Relaxed structures from a DFT study of CH2NH adsorbed on Al/Ir-terminated IrAl(110)

They can include metastable forms and reference structures, such as a clean host or a free molecule. Learned potentials proposed many of the starting structures, and made any amorphous part.

A slab (Al32CH3Ir32N), relaxed in rev-vdW-DF2 with the first 32 atoms held:
69
Lattice="10.4141 0 0 -3.4714 9.8185 0 0 0 22.5" pbc="T T F"
Ir 0.868 1.227 6
Al 3.471 1.227 6
Ir 6.075 1.227 6
Al 8.678 1.227 6
Al 0 3.682 6
Ir 2.603 3.682 6
Al 5.207 3.682 6
Ir 7.81 3.682 6
Ir -0.868 6.136 6
Al 1.736 6.136 6
Ir 4.339 6.136 6
Al 6.943 6.136 6
Al -1.736 8.591 6
Ir 0.868 8.591 6
Al 3.471 8.591 6
Ir 6.075 8.591 6
Al 0 0 8.126
Ir 2.603 0 8.126
Al 5.207 0 8.126
Ir 7.81 0 8.126
Ir -0.868 2.455 8.126
Al 1.736 2.455 8.126
Ir 4.339 2.455 8.126
Al 6.943 2.455 8.126
Al -1.736 4.909 8.126
Ir 0.868 4.909 8.126
Al 3.471 4.909 8.126
Ir 6.075 4.909 8.126
Ir -2.603 7.364 8.126
Al 0 7.364 8.126
Ir 2.603 7.364 8.126
Al 5.207 7.364 8.126
Ir 0.874 1.225 10.2
Ir 6.071 1.249 10.231
Al -0.003 3.681 10.246
Ir 2.614 3.658 10.215
Ir 7.782 3.686 10.226
Ir -0.873 6.138 10.196
Ir 4.363 6.134 10.193
Ir 0.861 8.595 10.192
Al 3.47 8.585 10.236
Ir 6.085 8.592 10.195
Al 3.475 1.236 10.315
Al 8.686 1.223 10.288
Al 5.203 3.693 10.291
Al 1.736 6.131 10.279
Al 6.951 6.152 10.285
Al -1.734 8.598 10.256
Ir -0.839 2.496 12.27
Ir 0.814 4.89 12.272
Ir -2.58 7.404 12.277
Ir 2.605 7.395 12.263
Ir 4.312 9.745 12.258
Ir -0.892 9.79 12.288
Ir 4.322 2.595 12.359
Ir 5.966 4.959 12.362
Al 1.689 9.811 12.433
Al 10.379 0.027 12.514
Al 1.758 2.445 12.538
Al 8.615 4.923 12.476
Al 3.366 4.977 12.476
Al 0.014 7.344 12.52
Al 5.218 7.362 12.539
Al 7.067 2.33 12.571
N 5.796 2.66 13.968
C 6.018 4.075 14.315
H 5.592 2.042 14.761
H 6.966 4.202 14.862
H 5.199 4.481 14.929

A slab (Al32CH3Ir32N), relaxed in rev-vdW-DF2 with the first 32 atoms held:
69
Lattice="10.4141 0 0 -3.4714 9.8185 0 0 0 22.5" pbc="T T F"
Ir 0.868 1.227 6
Al 3.471 1.227 6
Ir 6.075 1.227 6
Al 8.678 1.227 6
Al 0 3.682 6
Ir 2.603 3.682 6
Al 5.207 3.682 6
Ir 7.81 3.682 6
Ir -0.868 6.136 6
Al 1.736 6.136 6
Ir 4.339 6.136 6
Al 6.943 6.136 6
Al -1.736 8.591 6
Ir 0.868 8.591 6
Al 3.471 8.591 6
Ir 6.075 8.591 6
Al 0 0 8.126
Ir 2.603 0 8.126
Al 5.207 0 8.126
Ir 7.81 0 8.126
Ir -0.868 2.455 8.126
Al 1.736 2.455 8.126
Ir 4.339 2.455 8.126
Al 6.943 2.455 8.126
Al -1.736 4.909 8.126
Ir 0.868 4.909 8.126
Al 3.471 4.909 8.126
Ir 6.075 4.909 8.126
Ir -2.603 7.364 8.126
Al 0 7.364 8.126
Ir 2.603 7.364 8.126
Al 5.207 7.364 8.126
Ir 0.867 1.216 10.221
Ir 6.076 1.229 10.205
Ir 7.85 3.65 10.223
Ir 2.617 3.694 10.181
Ir -0.861 6.133 10.192
Ir 4.343 6.136 10.197
Ir 0.835 8.621 10.224
Ir 6.07 8.584 10.197
Al 3.474 1.23 10.297
Al 8.687 1.225 10.323
Al 0.01 3.684 10.275
Al 5.227 3.682 10.258
Al 6.94 6.105 10.251
Al 1.741 6.161 10.259
Al -1.743 8.587 10.285
Al 3.457 8.588 10.253
Ir 7.803 7.271 12.241
Ir 4.367 2.503 12.278
Ir 6.082 4.883 12.276
Ir 0.9 4.966 12.255
Ir 2.604 7.382 12.274
Ir -0.889 9.785 12.325
Ir 4.278 9.766 12.281
Ir -0.782 2.501 12.351
Al 1.809 2.539 12.363
Al 5.152 0.009 12.533
Al 6.992 2.439 12.518
Al -1.724 4.878 12.536
Al 3.494 4.953 12.547
Al 5.189 7.306 12.544
Al 0.002 7.37 12.521
Al 6.797 9.655 12.488
N 1.011 0.469 13.852
C 0.453 1.83 14.088
H 1.217 2.515 14.526
H -2.221 9.791 14.714
H -0.355 1.799 14.834

A slab (Al32CH3Ir32N), relaxed in rev-vdW-DF2 with the first 32 atoms held:
69
Lattice="10.4141 0 0 -3.4714 9.8185 0 0 0 22.5" pbc="T T F"
Ir 0.868 1.227 6
Al 3.471 1.227 6
Ir 6.075 1.227 6
Al 8.678 1.227 6
Al 0 3.682 6
Ir 2.603 3.682 6
Al 5.207 3.682 6
Ir 7.81 3.682 6
Ir -0.868 6.136 6
Al 1.736 6.136 6
Ir 4.339 6.136 6
Al 6.943 6.136 6
Al -1.736 8.591 6
Ir 0.868 8.591 6
Al 3.471 8.591 6
Ir 6.075 8.591 6
Al 0 0 8.126
Ir 2.603 0 8.126
Al 5.207 0 8.126
Ir 7.81 0 8.126
Ir -0.868 2.455 8.126
Al 1.736 2.455 8.126
Ir 4.339 2.455 8.126
Al 6.943 2.455 8.126
Al -1.736 4.909 8.126
Ir 0.868 4.909 8.126
Al 3.471 4.909 8.126
Ir 6.075 4.909 8.126
Ir -2.603 7.364 8.126
Al 0 7.364 8.126
Ir 2.603 7.364 8.126
Al 5.207 7.364 8.126
Ir 6.07 1.213 10.189
Ir 0.825 1.251 10.235
Ir 2.613 3.681 10.189
Ir 7.866 3.65 10.242
Ir -0.868 6.133 10.206
Ir 4.349 6.135 10.193
Al 1.754 6.159 10.247
Ir 0.87 8.591 10.194
Ir 6.076 8.588 10.205
Al 3.464 1.22 10.27
Al 8.672 1.206 10.297
Al 0.012 3.704 10.284
Al 5.218 3.682 10.261
Al 6.956 6.127 10.283
Al -1.735 8.592 10.267
Al 3.474 8.583 10.265
Ir 0.936 4.971 12.235
Ir 4.337 2.45 12.271
Ir 6.093 4.885 12.266
Ir -2.584 7.369 12.287
Ir 2.624 7.368 12.281
Ir -0.868 9.802 12.27
Ir 4.318 9.779 12.289
Al 1.8 2.447 12.435
Al 6.891 2.397 12.363
Ir -0.771 2.484 12.4
Al 3.514 4.921 12.536
Al 5.223 7.332 12.532
Al 0.019 7.377 12.543
Al 1.712 9.795 12.542
Al 6.941 9.798 12.499
Al -1.711 5.005 12.687
N 8.876 3.611 14.111
C -0.422 2.857 14.496
H 7.997 3.238 14.495
H 0.481 3.435 14.711
H -0.614 2.017 15.17
